Relaxed point defects in Hf2Ta2C3 (C2/m)

Each is one defect in a periodic cell, named by the atoms that it adds and removes. Nearby atoms may have rearranged, and its site needn't be the most stable one. Unless it was free, the lattice is the bulk crystal's, which may come from another functional.

One interstitial Si atom (C30Hf20SiTa20), relaxed in r2SCAN with the lattice free:
71
Lattice="-4.1491 -8.0676 -5.3899 4.1491 -8.0677 5.3898 -10.8423 0 -0.0081" pbc="T T T"
Hf -11.054 -8.095 -4.666
C -7.228 -8.089 -4.066
C -12.586 -9.724 -4.038
C -12.599 -6.474 -4.036
Ta -8.531 -9.69 -3.471
Ta -3.106 -8.076 -3.476
Ta -8.56 -6.474 -3.489
Si -4.782 -6.474 -2.699
Ta -11.885 -12.912 -1.979
Ta -6.458 -11.295 -1.925
Ta -11.876 -9.69 -1.935
Ta -6.459 -8.076 -1.922
Ta -11.846 -6.474 -1.917
Ta -6.459 -4.873 -1.922
Ta -11.876 -3.259 -1.935
C -2.383 -11.305 -1.373
C -7.821 -9.724 -1.368
C -7.808 -6.474 -1.37
C -7.821 -3.225 -1.368
C -7.795 -12.923 -1.349
C -2.336 -8.089 -1.332
C -2.336 -4.86 -1.332
Hf -3.964 -12.912 -0.774
Hf -9.353 -14.542 -0.749
Hf -9.357 -11.321 -0.726
Hf -3.927 -9.696 -0.709
Hf -9.353 -8.095 -0.74
Hf -9.353 -4.854 -0.74
Hf -3.927 -3.252 -0.709
Hf -9.357 -1.628 -0.726
Hf -3.83 -6.474 -0.526
C -10.839 -12.926 -0.065
C -5.424 -14.542 0.001
C -5.419 -11.305 -0.001
C -10.839 -9.712 -0.015
C -5.419 -8.09 0.049
C -10.834 -6.474 -0.017
C -5.419 -4.859 0.049
C -10.839 -3.237 -0.015
C -5.419 -1.644 -0.001
Hf -1.586 -14.542 0.518
Hf -6.905 -12.922 0.724
Hf -1.489 -11.32 0.701
Hf -6.901 -9.696 0.71
Hf -6.905 -6.474 0.733
Hf -6.901 -3.253 0.71
Hf -1.489 -1.629 0.701
Hf -1.452 -8.104 0.766
Hf -1.452 -4.844 0.766
C -3.079 -12.928 1.324
C -8.463 -8.093 1.333
C -8.463 -4.855 1.333
C -8.437 -11.293 1.352
C -3.033 -9.712 1.365
C -3.033 -3.237 1.365
C -3 -6.474 1.456
Ta 1.043 -12.941 1.914
Ta -4.382 -11.327 1.919
Ta 1.043 -9.721 1.917
Ta 1.033 -6.474 1.885
Ta 1.043 -3.228 1.917
Ta -4.373 -8.105 1.963
Ta -4.373 -4.844 1.963
Ta -7.736 -8.105 3.411
Ta -2.309 -9.721 3.465
Ta -2.3 -6.474 3.497
C 1.734 -6.474 3.925
C 1.766 -9.712 4.017
C -3.646 -8.093 4.04
Hf 0.185 -8.104 4.616
C -6.69 -8.09 5.325
